Relaxed structures from a DFT study of these cases:
- bis(ethylcyclopentadienyl)ruthenium adsorbed on a full inhibitor layer of methanethiol (bound by MeSH → CH3S* + ½ H2; 6.2 per nm²) on bare TiN(100)
- the reaction [CH3S]* + Ru(EtCp)2 → EtCp* + [CH3S]Ru(EtCp) (Ru(EtCp)2 = bis(ethylcyclopentadienyl)ruthenium) at a full inhibitor layer of methanethiol (bound by MeSH → CH3S* + ½ H2; 6.2 per nm²) on bare TiN(100)
- bis(ethylcyclopentadienyl)ruthenium adsorbed on a full inhibitor layer of methanethiol (bound by MeSH → CH3S* + ½ H2; 6.2 per nm²), less one molecule per cell, on bare TiN(100)
- the reaction Ru(EtCp)2 → C14H17Ru* + H* (by C-H scission, on the surface's metal atoms; Ru(EtCp)2 = bis(ethylcyclopentadienyl)ruthenium) at a full inhibitor layer of methanethiol (bound by MeSH → CH3S* + ½ H2; 6.2 per nm²), less one molecule per cell, on bare TiN(100)
- the reaction [CH3S]* + Ru(EtCp)2 → EtCp* + [CH3S]Ru(EtCp) (Ru(EtCp)2 = bis(ethylcyclopentadienyl)ruthenium) at a full inhibitor layer of methanethiol (bound by MeSH → CH3S* + ½ H2; 6.2 per nm²), less one molecule per cell, on bare TiN(100)

They can include metastable forms and reference structures, such as a clean host or a free molecule. Learned potentials proposed many of the starting structures, and made any amorphous part.

A slab (C24H48N80RuS10Ti80), relaxed in r2SCAN+rVV10 with the first 80 atoms held:
243
Lattice="13.3585 0 0 0 13.3585 0 0 0 30" pbc="T T F"
N 0 0 6
N 6.679 0 6
Ti 4.676 0.668 6
Ti 11.355 0.668 6
N 2.672 1.336 6
N 9.351 1.336 6
Ti 0.668 2.004 6
Ti 7.347 2.004 6
N 5.343 2.672 6
N 12.023 2.672 6
Ti 3.34 3.34 6
Ti 10.019 3.34 6
N 1.336 4.008 6
N 8.015 4.008 6
Ti 6.011 4.676 6
Ti 12.691 4.676 6
N 4.008 5.343 6
N 10.687 5.343 6
Ti 2.004 6.011 6
Ti 8.683 6.011 6
N 0 6.679 6
N 6.679 6.679 6
Ti 4.676 7.347 6
Ti 11.355 7.347 6
N 2.672 8.015 6
N 9.351 8.015 6
Ti 0.668 8.683 6
Ti 7.347 8.683 6
N 5.343 9.351 6
N 12.023 9.351 6
Ti 3.34 10.019 6
Ti 10.019 10.019 6
N 1.336 10.687 6
N 8.015 10.687 6
Ti 6.011 11.355 6
Ti 12.691 11.355 6
N 4.008 12.023 6
N 10.687 12.023 6
Ti 2.004 12.691 6
Ti 8.683 12.691 6
Ti 0 0 8.112
Ti 6.679 0 8.112
N 4.676 0.668 8.112
N 11.355 0.668 8.112
Ti 2.672 1.336 8.112
Ti 9.351 1.336 8.112
N 0.668 2.004 8.112
N 7.347 2.004 8.112
Ti 5.343 2.672 8.112
Ti 12.023 2.672 8.112
N 3.34 3.34 8.112
N 10.019 3.34 8.112
Ti 1.336 4.008 8.112
Ti 8.015 4.008 8.112
N 6.011 4.676 8.112
N 12.691 4.676 8.112
Ti 4.008 5.343 8.112
Ti 10.687 5.343 8.112
N 2.004 6.011 8.112
N 8.683 6.011 8.112
Ti 0 6.679 8.112
Ti 6.679 6.679 8.112
N 4.676 7.347 8.112
N 11.355 7.347 8.112
Ti 2.672 8.015 8.112
Ti 9.351 8.015 8.112
N 0.668 8.683 8.112
N 7.347 8.683 8.112
Ti 5.343 9.351 8.112
Ti 12.023 9.351 8.112
N 3.34 10.019 8.112
N 10.019 10.019 8.112
Ti 1.336 10.687 8.112
Ti 8.015 10.687 8.112
N 6.011 11.355 8.112
N 12.691 11.355 8.112
Ti 4.008 12.023 8.112
Ti 10.687 12.023 8.112
N 2.004 12.691 8.112
N 8.683 12.691 8.112
N 6.678 0.02 10.244
Ti 11.352 0.609 10.206
Ti 4.632 0.706 10.218
N 9.35 1.336 10.234
Ti 0.711 1.966 10.218
Ti 7.349 2.063 10.208
N 5.347 2.689 10.249
N 12.024 2.652 10.243
Ti 3.345 3.341 10.247
Ti 10.003 3.388 10.2
Ti 6.006 4.68 10.217
Ti 12.682 4.675 10.233
Ti 1.991 6.005 10.237
Ti 8.7 5.959 10.226
N 6.679 6.696 10.246
Ti 11.35 7.297 10.191
Ti 4.628 7.384 10.238
N 9.351 8.015 10.237
Ti 0.715 8.646 10.238
Ti 7.352 8.733 10.191
N 12.023 9.334 10.246
Ti 3.352 10.025 10.237
Ti 10.003 10.071 10.227
Ti 12.696 11.349 10.217
Ti 6.02 11.356 10.234
Ti 8.698 12.642 10.2
Ti 1.999 12.69 10.246
N 13.355 13.342 10.248
N 2.672 1.336 10.286
N 1.333 3.993 10.269
N 8.009 4.019 10.286
N 10.688 5.335 10.285
N 4.001 5.357 10.267
N 13.352 6.665 10.256
N 2.672 8.015 10.292
N 5.35 9.365 10.256
N 1.342 10.673 10.266
N 8.014 10.695 10.285
N 4.01 12.037 10.269
N 10.693 12.01 10.287
Ti 6.683 0.016 12.206
Ti 9.35 1.336 12.192
Ti 12.018 2.656 12.205
Ti 6.676 6.686 12.21
N 11.307 7.363 12.225
Ti 9.351 8.015 12.202
N 7.395 8.666 12.225
Ti 12.027 9.344 12.21
N 4.716 0.73 12.263
N 11.307 0.684 12.286
N 0.627 1.943 12.265
N 7.394 1.988 12.296
Ti 5.361 2.727 12.346
N 10.038 3.295 12.254
N 3.385 3.357 12.337
N 12.685 4.594 12.326
N 6.002 4.76 12.263
N 1.938 5.986 12.287
N 4.713 7.404 12.322
N 0.63 8.627 12.321
N 3.406 10.044 12.288
N 12.701 11.27 12.268
N 6.016 11.436 12.325
N 1.958 12.675 12.337
N 8.663 12.735 12.253
Ti 13.343 13.304 12.344
Ti 1.358 3.932 12.367
Ti 3.959 5.409 12.371
N 8.664 6.048 12.36
Ti 13.324 6.633 12.351
Ti 5.378 9.396 12.351
N 10.038 9.98 12.357
Ti 1.383 10.625 12.37
Ti 3.984 12.098 12.366
Ti 8.006 3.997 12.643
Ti 10.687 5.34 12.645
Ti 8.015 10.689 12.642
Ti 10.699 12.034 12.633
Ti 2.672 1.337 12.703
Ti 2.67 8.018 12.69
S 12.022 6.475 14.546
S 6.684 9.557 14.544
S 3.759 0.048 14.593
S 1.593 2.634 14.596
S 6.31 3.488 14.552
S 9.547 4.253 14.611
S 3.123 6.363 14.581
S 2.211 9.681 14.582
S 9.167 11.769 14.606
S 12.383 12.596 14.554
H 11.093 1.264 14.84
H 7.494 1.415 14.97
H 5.287 7.311 15.133
H 0.037 8.75 15.126
H 8.435 6.316 15.221
H 10.299 9.714 15.209
H 5.707 11.661 15.238
H 3.723 3.569 15.263
H 12.96 4.357 15.259
H 1.646 12.461 15.307
C 11.767 0.671 15.467
C 6.883 2.103 15.563
C 12.684 5.292 15.748
C 4.443 6.907 15.693
C 0.883 9.146 15.69
C 6.018 10.744 15.74
H 12.611 1.294 15.768
C 2.834 3.211 15.78
C 8.891 5.487 15.766
C 9.835 10.537 15.757
C 2.537 12.841 15.804
H 6.018 1.563 15.95
H 0.216 5.723 16.208
H 5.15 10.297 16.227
H 4.774 6.049 16.28
H 1.256 8.362 16.35
H 0.558 10.005 16.279
H 2.262 0.324 16.442
H 11.226 0.339 16.352
H 3.109 2.383 16.435
H 7.488 2.476 16.388
H 2.407 4.024 16.367
H 8.135 5.013 16.393
H 9.704 5.872 16.382
H 4.061 7.687 16.353
H 9.026 10.143 16.372
H 10.586 11.019 16.384
H 2.981 12.048 16.407
H 11.933 5.092 16.513
H 6.78 10.98 16.484
H 8.915 0.002 16.999
H 10.188 2.386 16.963
H 0.779 2.019 17.697
C 8.971 0.705 17.819
C 9.646 1.966 17.799
H 12.597 2.859 17.84
H 12.956 13.284 17.921
C 0.217 2.729 18.308
H 0.748 3.681 18.272
H 10.89 4.162 18.912
C 12.511 13.29 18.905
H 9.233 4.718 19.006
H 11.443 11.321 18.968
C 8.36 0.56 19.1
C 9.456 2.61 19.063
Ru 10.519 0.713 19.355
C 9.936 3.982 19.419
H 7.777 13.074 19.435
C 11.71 12.245 19.46
C 0.068 2.239 19.743
C 12.63 0.979 19.875
C 8.661 1.729 19.867
H 1.063 2.076 20.175
H 12.957 3.016 20.354
C 11.329 12.635 20.779
H 8.347 1.91 20.884
C 10.088 4.221 20.915
C 11.896 0.563 21.033
H 10.499 5.212 21.112
H 10.752 3.476 21.357
H 9.126 4.155 21.426
H 10.719 12.063 21.462
H 11.791 1.133 21.945

A slab (C24H48N80RuS10Ti80), relaxed in r2SCAN+rVV10 with the first 80 atoms held:
243
Lattice="13.3585 0 0 0 13.3585 0 0 0 30" pbc="T T F"
N 0 0 6
N 6.679 0 6
Ti 4.676 0.668 6
Ti 11.355 0.668 6
N 2.672 1.336 6
N 9.351 1.336 6
Ti 0.668 2.004 6
Ti 7.347 2.004 6
N 5.343 2.672 6
N 12.023 2.672 6
Ti 3.34 3.34 6
Ti 10.019 3.34 6
N 1.336 4.008 6
N 8.015 4.008 6
Ti 6.011 4.676 6
Ti 12.691 4.676 6
N 4.008 5.343 6
N 10.687 5.343 6
Ti 2.004 6.011 6
Ti 8.683 6.011 6
N 0 6.679 6
N 6.679 6.679 6
Ti 4.676 7.347 6
Ti 11.355 7.347 6
N 2.672 8.015 6
N 9.351 8.015 6
Ti 0.668 8.683 6
Ti 7.347 8.683 6
N 5.343 9.351 6
N 12.023 9.351 6
Ti 3.34 10.019 6
Ti 10.019 10.019 6
N 1.336 10.687 6
N 8.015 10.687 6
Ti 6.011 11.355 6
Ti 12.691 11.355 6
N 4.008 12.023 6
N 10.687 12.023 6
Ti 2.004 12.691 6
Ti 8.683 12.691 6
Ti 0 0 8.112
Ti 6.679 0 8.112
N 4.676 0.668 8.112
N 11.355 0.668 8.112
Ti 2.672 1.336 8.112
Ti 9.351 1.336 8.112
N 0.668 2.004 8.112
N 7.347 2.004 8.112
Ti 5.343 2.672 8.112
Ti 12.023 2.672 8.112
N 3.34 3.34 8.112
N 10.019 3.34 8.112
Ti 1.336 4.008 8.112
Ti 8.015 4.008 8.112
N 6.011 4.676 8.112
N 12.691 4.676 8.112
Ti 4.008 5.343 8.112
Ti 10.687 5.343 8.112
N 2.004 6.011 8.112
N 8.683 6.011 8.112
Ti 0 6.679 8.112
Ti 6.679 6.679 8.112
N 4.676 7.347 8.112
N 11.355 7.347 8.112
Ti 2.672 8.015 8.112
Ti 9.351 8.015 8.112
N 0.668 8.683 8.112
N 7.347 8.683 8.112
Ti 5.343 9.351 8.112
Ti 12.023 9.351 8.112
N 3.34 10.019 8.112
N 10.019 10.019 8.112
Ti 1.336 10.687 8.112
Ti 8.015 10.687 8.112
N 6.011 11.355 8.112
N 12.691 11.355 8.112
Ti 4.008 12.023 8.112
Ti 10.687 12.023 8.112
N 2.004 12.691 8.112
N 8.683 12.691 8.112
N 6.678 0.02 10.243
Ti 11.352 0.61 10.204
Ti 4.632 0.706 10.218
N 9.35 1.336 10.232
Ti 0.711 1.966 10.22
Ti 7.349 2.063 10.207
N 5.347 2.689 10.249
N 12.024 2.653 10.243
Ti 3.345 3.341 10.248
Ti 10.003 3.388 10.2
Ti 6.007 4.68 10.218
Ti 12.682 4.675 10.234
Ti 1.992 6.005 10.238
Ti 8.699 5.958 10.226
N 6.679 6.696 10.246
Ti 11.35 7.298 10.191
Ti 4.629 7.383 10.239
N 9.351 8.014 10.237
Ti 0.715 8.647 10.239
Ti 7.352 8.732 10.191
N 12.024 9.335 10.247
Ti 3.351 10.025 10.237
Ti 10.003 10.07 10.226
Ti 12.697 11.35 10.221
Ti 6.02 11.355 10.232
Ti 8.698 12.642 10.2
Ti 2 12.689 10.246
N 13.355 13.342 10.249
N 2.672 1.336 10.286
N 1.333 3.993 10.27
N 8.009 4.02 10.286
N 10.688 5.335 10.285
N 4.002 5.357 10.268
N 13.352 6.665 10.256
N 2.672 8.015 10.293
N 5.35 9.365 10.256
N 1.341 10.674 10.268
N 8.014 10.695 10.284
N 4.01 12.037 10.268
N 10.694 12.01 10.288
Ti 6.683 0.015 12.205
Ti 9.349 1.337 12.19
Ti 12.017 2.656 12.205
Ti 6.675 6.686 12.21
N 11.307 7.363 12.223
Ti 9.352 8.014 12.202
N 7.395 8.665 12.224
Ti 12.027 9.346 12.212
N 4.717 0.73 12.258
N 11.305 0.685 12.272
N 0.627 1.944 12.267
N 7.394 1.988 12.293
Ti 5.363 2.727 12.346
N 10.038 3.295 12.259
N 3.386 3.356 12.338
N 12.686 4.595 12.327
N 6.002 4.759 12.268
N 1.938 5.986 12.288
N 4.713 7.403 12.322
N 0.63 8.627 12.32
N 3.406 10.044 12.288
N 12.701 11.273 12.284
N 6.017 11.435 12.324
N 1.958 12.676 12.339
N 8.663 12.736 12.253
Ti 13.342 13.304 12.348
Ti 1.358 3.932 12.368
Ti 3.96 5.406 12.373
N 8.665 6.048 12.358
Ti 13.324 6.634 12.351
Ti 5.378 9.396 12.35
N 10.039 9.978 12.353
Ti 1.382 10.627 12.372
Ti 3.987 12.095 12.366
Ti 8.007 3.998 12.646
Ti 10.688 5.341 12.644
Ti 8.015 10.685 12.64
Ti 10.698 12.037 12.628
Ti 2.674 1.334 12.703
Ti 2.671 8.016 12.69
S 12.021 6.489 14.541
S 6.684 9.552 14.542
S 3.788 0.04 14.582
S 1.595 2.628 14.599
S 6.319 3.468 14.559
S 9.538 4.279 14.62
S 3.126 6.356 14.582
S 2.213 9.681 14.581
S 9.168 11.756 14.596
S 12.359 12.692 14.577
H 10.789 1.159 14.846
H 7.512 1.393 14.945
H 5.275 7.335 15.135
H 0.06 8.71 15.139
H 8.494 6.395 15.165
H 10.425 9.788 15.242
H 5.702 11.65 15.248
H 12.445 1.621 15.338
H 3.742 3.499 15.304
H 13.011 4.399 15.266
H 1.663 12.52 15.347
C 11.694 0.828 15.362
C 6.916 2.08 15.555
C 8.87 5.542 15.735
C 4.448 6.894 15.693
C 0.888 9.151 15.695
C 6.027 10.736 15.746
C 2.821 3.2 15.803
C 12.688 5.32 15.753
C 9.832 10.54 15.766
C 2.602 12.81 15.816
H 6.062 1.539 15.963
H 0.19 5.779 16.243
H 4.806 6.026 16.25
H 0.535 10.023 16.25
H 5.171 10.282 16.247
H 2.413 4.055 16.34
H 8.048 5.108 16.304
H 9.004 10.046 16.275
H 3.03 11.95 16.331
H 11.438 0.606 16.4
H 7.542 2.452 16.365
H 9.657 5.885 16.406
H 4.057 7.644 16.383
H 1.277 8.405 16.39
H 2.418 0.255 16.528
H 3.033 2.388 16.5
H 11.923 5.087 16.495
H 6.798 10.979 16.478
H 10.46 11.064 16.488
H 9.033 13.313 16.771
H 0.38 1.088 17.183
H 10.029 2.413 17.25
H 12.573 12.115 17.499
C 9.066 0.449 17.731
H 0.592 3.488 17.836
H 12.27 2.94 17.947
C 9.596 1.751 17.987
C 0.362 1.372 18.238
C 13.27 2.821 18.368
C 12.424 12.481 18.506
H 1.397 1.281 18.594
H 8.366 4.544 18.828
C 12.883 0.387 18.994
C 8.546 13.298 18.959
H 8.067 12.341 19.097
Ru 10.687 0.282 19.188
C 9.415 2.052 19.374
H 13.233 3.137 19.412
H 11.336 10.805 19.518
H 10.633 3.777 19.602
C 11.776 11.788 19.573
C 8.57 4.351 19.884
C 8.761 0.926 19.969
C 9.723 3.355 20.037
H 7.655 3.961 20.332
C 12.507 0.469 20.372
H 8.807 5.303 20.362
C 11.83 12.622 20.73
H 8.475 0.846 21.007
H 12.722 1.292 21.038
H 9.93 3.185 21.097
H 11.439 12.379 21.706

A slab (C24H48N80RuS10Ti80), relaxed in r2SCAN+rVV10 with the first 80 atoms held:
243
Lattice="13.3585 0 0 0 13.3585 0 0 0 30" pbc="T T F"
N 0 0 6
N 6.679 0 6
Ti 4.676 0.668 6
Ti 11.355 0.668 6
N 2.672 1.336 6
N 9.351 1.336 6
Ti 0.668 2.004 6
Ti 7.347 2.004 6
N 5.343 2.672 6
N 12.023 2.672 6
Ti 3.34 3.34 6
Ti 10.019 3.34 6
N 1.336 4.008 6
N 8.015 4.008 6
Ti 6.011 4.676 6
Ti 12.691 4.676 6
N 4.008 5.343 6
N 10.687 5.343 6
Ti 2.004 6.011 6
Ti 8.683 6.011 6
N 0 6.679 6
N 6.679 6.679 6
Ti 4.676 7.347 6
Ti 11.355 7.347 6
N 2.672 8.015 6
N 9.351 8.015 6
Ti 0.668 8.683 6
Ti 7.347 8.683 6
N 5.343 9.351 6
N 12.023 9.351 6
Ti 3.34 10.019 6
Ti 10.019 10.019 6
N 1.336 10.687 6
N 8.015 10.687 6
Ti 6.011 11.355 6
Ti 12.691 11.355 6
N 4.008 12.023 6
N 10.687 12.023 6
Ti 2.004 12.691 6
Ti 8.683 12.691 6
Ti 0 0 8.112
Ti 6.679 0 8.112
N 4.676 0.668 8.112
N 11.355 0.668 8.112
Ti 2.672 1.336 8.112
Ti 9.351 1.336 8.112
N 0.668 2.004 8.112
N 7.347 2.004 8.112
Ti 5.343 2.672 8.112
Ti 12.023 2.672 8.112
N 3.34 3.34 8.112
N 10.019 3.34 8.112
Ti 1.336 4.008 8.112
Ti 8.015 4.008 8.112
N 6.011 4.676 8.112
N 12.691 4.676 8.112
Ti 4.008 5.343 8.112
Ti 10.687 5.343 8.112
N 2.004 6.011 8.112
N 8.683 6.011 8.112
Ti 0 6.679 8.112
Ti 6.679 6.679 8.112
N 4.676 7.347 8.112
N 11.355 7.347 8.112
Ti 2.672 8.015 8.112
Ti 9.351 8.015 8.112
N 0.668 8.683 8.112
N 7.347 8.683 8.112
Ti 5.343 9.351 8.112
Ti 12.023 9.351 8.112
N 3.34 10.019 8.112
N 10.019 10.019 8.112
Ti 1.336 10.687 8.112
Ti 8.015 10.687 8.112
N 6.011 11.355 8.112
N 12.691 11.355 8.112
Ti 4.008 12.023 8.112
Ti 10.687 12.023 8.112
N 2.004 12.691 8.112
N 8.683 12.691 8.112
N 6.677 0.019 10.239
Ti 11.35 0.612 10.202
Ti 4.63 0.703 10.218
N 9.35 1.338 10.226
Ti 0.712 1.962 10.219
Ti 7.345 2.063 10.201
N 12.026 2.653 10.237
Ti 9.994 3.399 10.181
Ti 6.027 4.713 10.235
Ti 12.692 4.678 10.226
Ti 2.004 6.013 10.236
Ti 8.686 5.998 10.245
N 6.683 6.697 10.236
Ti 11.304 7.311 10.219
N 9.351 8.014 10.24
Ti 0.706 8.639 10.237
Ti 7.383 8.678 10.238
Ti 3.343 10.019 10.239
Ti 9.984 10.043 10.243
Ti 6.024 11.346 10.23
Ti 12.685 11.349 10.222
Ti 8.707 12.642 10.19
Ti 1.995 12.689 10.247
N 13.351 13.34 10.248
N 2.672 1.337 10.287
N 5.35 2.697 10.253
Ti 3.35 3.344 10.251
N 1.338 3.993 10.264
N 8.008 4.029 10.275
N 10.686 5.341 10.284
N 4.009 5.359 10.278
N 13.344 6.667 10.257
Ti 4.663 7.378 10.252
N 2.677 8.016 10.286
N 12.018 9.332 10.254
N 5.36 9.361 10.267
N 1.336 10.672 10.264
N 8.01 10.684 10.286
N 4.009 12.034 10.267
N 10.69 12.004 10.27
Ti 6.686 0.018 12.197
Ti 9.353 1.343 12.192
Ti 12.02 2.655 12.199
N 10.03 3.319 12.17
N 11.313 7.348 12.245
Ti 12.019 9.35 12.216
N 8.667 12.725 12.206
N 4.718 0.731 12.265
N 11.302 0.679 12.291
N 0.622 1.94 12.262
N 7.4 1.993 12.281
N 3.393 3.361 12.339
N 12.695 4.575 12.293
N 6.016 4.736 12.265
N 1.941 5.984 12.285
N 4.699 7.408 12.317
N 0.624 8.621 12.314
N 7.403 8.669 12.271
N 3.399 10.042 12.301
N 10.032 10.032 12.334
N 12.684 11.274 12.27
N 6.014 11.451 12.3
N 1.947 12.67 12.33
Ti 13.322 13.295 12.345
Ti 5.369 2.729 12.354
Ti 1.36 3.931 12.36
Ti 3.959 5.416 12.383
N 8.7 6.004 12.386
Ti 13.332 6.622 12.355
Ti 6.689 6.667 12.42
Ti 5.354 9.395 12.37
Ti 1.382 10.633 12.366
Ti 3.983 12.1 12.359
Ti 9.359 7.999 12.542
Ti 10.704 5.304 12.645
Ti 2.667 1.338 12.692
Ti 8.026 3.966 12.705
Ti 2.653 8.025 12.705
Ti 7.991 10.712 12.663
Ti 10.671 12.047 12.686
H 6.65 6.52 14.14
S 9.754 3.72 14.545
S 3.711 0.055 14.577
S 1.605 2.637 14.579
S 6.35 3.423 14.588
S 12.134 6.329 14.555
S 3.059 6.424 14.591
C 9.561 8.32 14.644
S 2.148 9.698 14.583
S 6.52 9.69 14.571
S 9.018 12.091 14.589
S 12.358 12.517 14.569
H 10.619 8.563 14.822
H 9.017 9.258 14.764
H 7.498 1.302 14.911
H 11.225 1.253 15.03
H 13.314 8.774 15.052
H 3.702 3.65 15.249
H 5.884 11.94 15.223
H 5.222 7.229 15.308
H 1.595 12.461 15.27
H 12.694 4.114 15.377
C 6.831 1.935 15.503
H 8.074 6.978 15.478
C 11.837 0.553 15.603
C 0.786 9.158 15.645
C 12.88 5.138 15.697
H 0.597 5.314 15.74
H 9.747 6.47 15.681
C 9.084 7.33 15.707
C 5.827 10.949 15.669
H 5.93 1.372 15.751
C 2.851 3.207 15.763
C 4.253 7.071 15.786
C 2.469 12.869 15.776
H 4.782 10.71 15.87
H 12.73 1.068 15.959
H 10.486 10.947 16.146
H 3.875 8.012 16.189
H 0.448 10.011 16.234
C 9.475 11.348 16.181
C 9.38 4.143 16.268
H 1.135 8.359 16.302
H 11.258 0.185 16.449
H 2.168 0.366 16.38
H 7.347 2.221 16.419
H 3.193 2.355 16.352
H 2.399 3.953 16.418
H 8.418 4.644 16.353
H 8.783 10.547 16.429
H 2.908 12.101 16.412
H 4.358 6.337 16.584
H 6.395 10.937 16.601
H 10.155 4.789 16.675
H 12.445 5.298 16.686
H 9.371 3.205 16.826
H 9.409 12.128 16.94
C 9.108 7.966 17.061
H 6.616 5.743 17.394
H 11.296 8.134 17.481
H 6.953 8.375 17.465
H 5.403 4.498 17.722
C 10.281 8.368 17.775
C 7.984 8.5 17.765
C 6.128 5.172 18.186
H 7.681 3.692 18.343
H 5.586 5.881 18.816
C 9.888 9.175 18.887
C 8.458 9.254 18.885
C 7.155 4.391 18.995
H 10.118 4.428 18.982
Ru 9.061 7.201 19.173
C 9.588 5.107 19.632
H 10.547 9.64 19.605
H 7.851 9.79 19.599
H 6.638 3.776 19.741
C 8.166 5.234 19.71
C 10.182 5.985 20.587
C 7.887 6.21 20.719
H 11.238 6.105 20.773
H 6.903 6.529 21.031
C 9.125 6.667 21.266
H 9.242 7.398 22.052

A slab (C24H48N80RuS10Ti80), relaxed in r2SCAN+rVV10 with the first 80 atoms held:
243
Lattice="13.3585 0 0 0 13.3585 0 0 0 30" pbc="T T F"
N 0 0 6
N 6.679 0 6
Ti 4.676 0.668 6
Ti 11.355 0.668 6
N 2.672 1.336 6
N 9.351 1.336 6
Ti 0.668 2.004 6
Ti 7.347 2.004 6
N 5.343 2.672 6
N 12.023 2.672 6
Ti 3.34 3.34 6
Ti 10.019 3.34 6
N 1.336 4.008 6
N 8.015 4.008 6
Ti 6.011 4.676 6
Ti 12.691 4.676 6
N 4.008 5.343 6
N 10.687 5.343 6
Ti 2.004 6.011 6
Ti 8.683 6.011 6
N 0 6.679 6
N 6.679 6.679 6
Ti 4.676 7.347 6
Ti 11.355 7.347 6
N 2.672 8.015 6
N 9.351 8.015 6
Ti 0.668 8.683 6
Ti 7.347 8.683 6
N 5.343 9.351 6
N 12.023 9.351 6
Ti 3.34 10.019 6
Ti 10.019 10.019 6
N 1.336 10.687 6
N 8.015 10.687 6
Ti 6.011 11.355 6
Ti 12.691 11.355 6
N 4.008 12.023 6
N 10.687 12.023 6
Ti 2.004 12.691 6
Ti 8.683 12.691 6
Ti 0 0 8.112
Ti 6.679 0 8.112
N 4.676 0.668 8.112
N 11.355 0.668 8.112
Ti 2.672 1.336 8.112
Ti 9.351 1.336 8.112
N 0.668 2.004 8.112
N 7.347 2.004 8.112
Ti 5.343 2.672 8.112
Ti 12.023 2.672 8.112
N 3.34 3.34 8.112
N 10.019 3.34 8.112
Ti 1.336 4.008 8.112
Ti 8.015 4.008 8.112
N 6.011 4.676 8.112
N 12.691 4.676 8.112
Ti 4.008 5.343 8.112
Ti 10.687 5.343 8.112
N 2.004 6.011 8.112
N 8.683 6.011 8.112
Ti 0 6.679 8.112
Ti 6.679 6.679 8.112
N 4.676 7.347 8.112
N 11.355 7.347 8.112
Ti 2.672 8.015 8.112
Ti 9.351 8.015 8.112
N 0.668 8.683 8.112
N 7.347 8.683 8.112
Ti 5.343 9.351 8.112
Ti 12.023 9.351 8.112
N 3.34 10.019 8.112
N 10.019 10.019 8.112
Ti 1.336 10.687 8.112
Ti 8.015 10.687 8.112
N 6.011 11.355 8.112
N 12.691 11.355 8.112
Ti 4.008 12.023 8.112
Ti 10.687 12.023 8.112
N 2.004 12.691 8.112
N 8.683 12.691 8.112
N 6.677 0.019 10.239
Ti 11.35 0.612 10.202
Ti 4.631 0.703 10.218
N 9.35 1.338 10.227
Ti 0.711 1.962 10.219
Ti 7.345 2.063 10.2
N 12.026 2.652 10.238
Ti 3.35 3.343 10.25
Ti 9.994 3.398 10.18
Ti 6.027 4.712 10.234
Ti 12.691 4.679 10.226
Ti 2.003 6.014 10.237
Ti 8.687 6 10.247
N 6.683 6.696 10.234
Ti 11.303 7.313 10.22
N 9.35 8.014 10.239
Ti 0.705 8.639 10.24
Ti 7.385 8.678 10.24
Ti 3.343 10.017 10.238
Ti 9.984 10.04 10.245
Ti 6.024 11.346 10.229
Ti 12.684 11.349 10.222
Ti 8.708 12.643 10.191
Ti 1.995 12.69 10.247
N 13.351 13.34 10.247
N 2.672 1.337 10.289
N 5.349 2.697 10.252
N 1.338 3.993 10.264
N 8.008 4.029 10.276
N 10.686 5.341 10.286
N 4.008 5.358 10.277
N 13.344 6.667 10.258
Ti 4.665 7.378 10.252
N 2.676 8.015 10.289
N 12.017 9.332 10.255
N 5.36 9.361 10.266
N 1.335 10.671 10.265
N 8.011 10.685 10.289
N 4.008 12.034 10.266
N 10.69 12.003 10.273
Ti 6.683 0.02 12.196
Ti 9.352 1.343 12.192
Ti 12.021 2.652 12.198
N 10.03 3.319 12.167
N 11.311 7.35 12.249
Ti 12.019 9.348 12.217
N 8.667 12.727 12.207
N 4.719 0.732 12.264
N 11.302 0.68 12.291
N 0.621 1.94 12.26
N 7.399 1.993 12.282
N 3.394 3.361 12.337
N 12.695 4.575 12.294
N 6.013 4.734 12.264
N 1.938 5.982 12.287
N 4.7 7.409 12.316
N 0.623 8.62 12.316
N 7.404 8.667 12.27
N 3.4 10.044 12.298
N 10.032 10.029 12.341
N 12.687 11.274 12.27
N 6.011 11.454 12.296
N 1.945 12.669 12.328
Ti 13.324 13.295 12.345
Ti 5.369 2.728 12.354
Ti 1.358 3.937 12.359
Ti 3.963 5.409 12.382
N 8.701 6.002 12.386
Ti 13.331 6.622 12.356
Ti 6.689 6.669 12.414
Ti 5.352 9.397 12.366
Ti 1.379 10.634 12.368
Ti 3.984 12.096 12.357
Ti 10.698 5.302 12.64
Ti 9.361 8 12.564
Ti 7.997 10.717 12.65
Ti 2.665 1.339 12.685
Ti 8.023 3.966 12.701
Ti 2.657 8.021 12.7
Ti 10.675 12.05 12.684
H 6.66 6.521 14.132
S 9.741 3.705 14.537
S 3.705 0.056 14.573
S 1.603 2.634 14.575
S 6.338 3.424 14.594
S 12.123 6.328 14.556
S 3.075 6.404 14.588
S 2.165 9.691 14.583
S 6.52 9.704 14.556
S 9.035 12.084 14.589
S 12.37 12.519 14.569
C 9.548 8.305 14.671
H 8.999 9.243 14.768
H 10.603 8.549 14.862
H 11.187 1.225 15.048
H 7.586 1.368 14.968
H 0.004 8.7 15.065
H 5.214 7.315 15.247
H 5.86 11.955 15.176
H 3.707 3.624 15.259
H 12.727 4.106 15.33
H 1.599 12.444 15.27
H 8.083 6.9 15.441
C 6.816 1.929 15.504
C 11.859 0.562 15.598
H 5.933 1.3 15.637
C 0.807 9.15 15.65
C 5.837 10.974 15.646
C 12.876 5.126 15.683
C 9.048 7.326 15.737
C 2.844 3.197 15.767
H 0.586 5.33 15.753
H 9.766 6.511 15.803
C 4.301 7.021 15.766
C 2.467 12.865 15.774
H 12.752 1.119 15.889
H 4.803 10.719 15.884
H 10.48 10.831 16.09
H 0.424 10.019 16.188
C 9.514 11.327 16.168
C 9.347 4.116 16.257
H 8.44 4.712 16.332
H 3.881 7.873 16.304
H 2.155 0.365 16.371
H 3.167 2.343 16.364
H 2.395 3.953 16.414
H 1.176 8.404 16.356
H 2.914 12.107 16.417
H 11.347 0.194 16.488
H 7.204 2.213 16.483
H 4.533 6.213 16.461
H 8.763 10.6 16.469
H 6.432 10.994 16.561
H 10.175 4.668 16.699
H 12.417 5.245 16.666
H 9.223 3.171 16.789
H 9.562 12.121 16.915
C 8.91 7.994 17.07
H 6.731 8.465 17.162
H 6.6 4.882 17.45
C 7.711 8.566 17.606
H 11.015 8.083 17.818
C 9.977 8.356 17.954
H 5.016 3.122 18.161
C 6.232 4.895 18.481
H 5.383 5.585 18.494
H 9.15 4.366 18.738
C 8.042 9.303 18.788
H 6.598 2.788 18.877
C 5.761 3.491 18.87
C 9.45 9.172 19.003
Ru 8.503 7.22 19.121
C 8.673 5.055 19.416
C 7.288 5.42 19.4
H 7.354 9.859 19.409
H 10.013 9.611 19.814
H 5.319 3.488 19.868
C 9.312 5.73 20.499
C 7.079 6.319 20.496
H 10.354 5.652 20.771
H 6.135 6.774 20.758
C 8.324 6.514 21.17
H 8.488 7.14 22.034
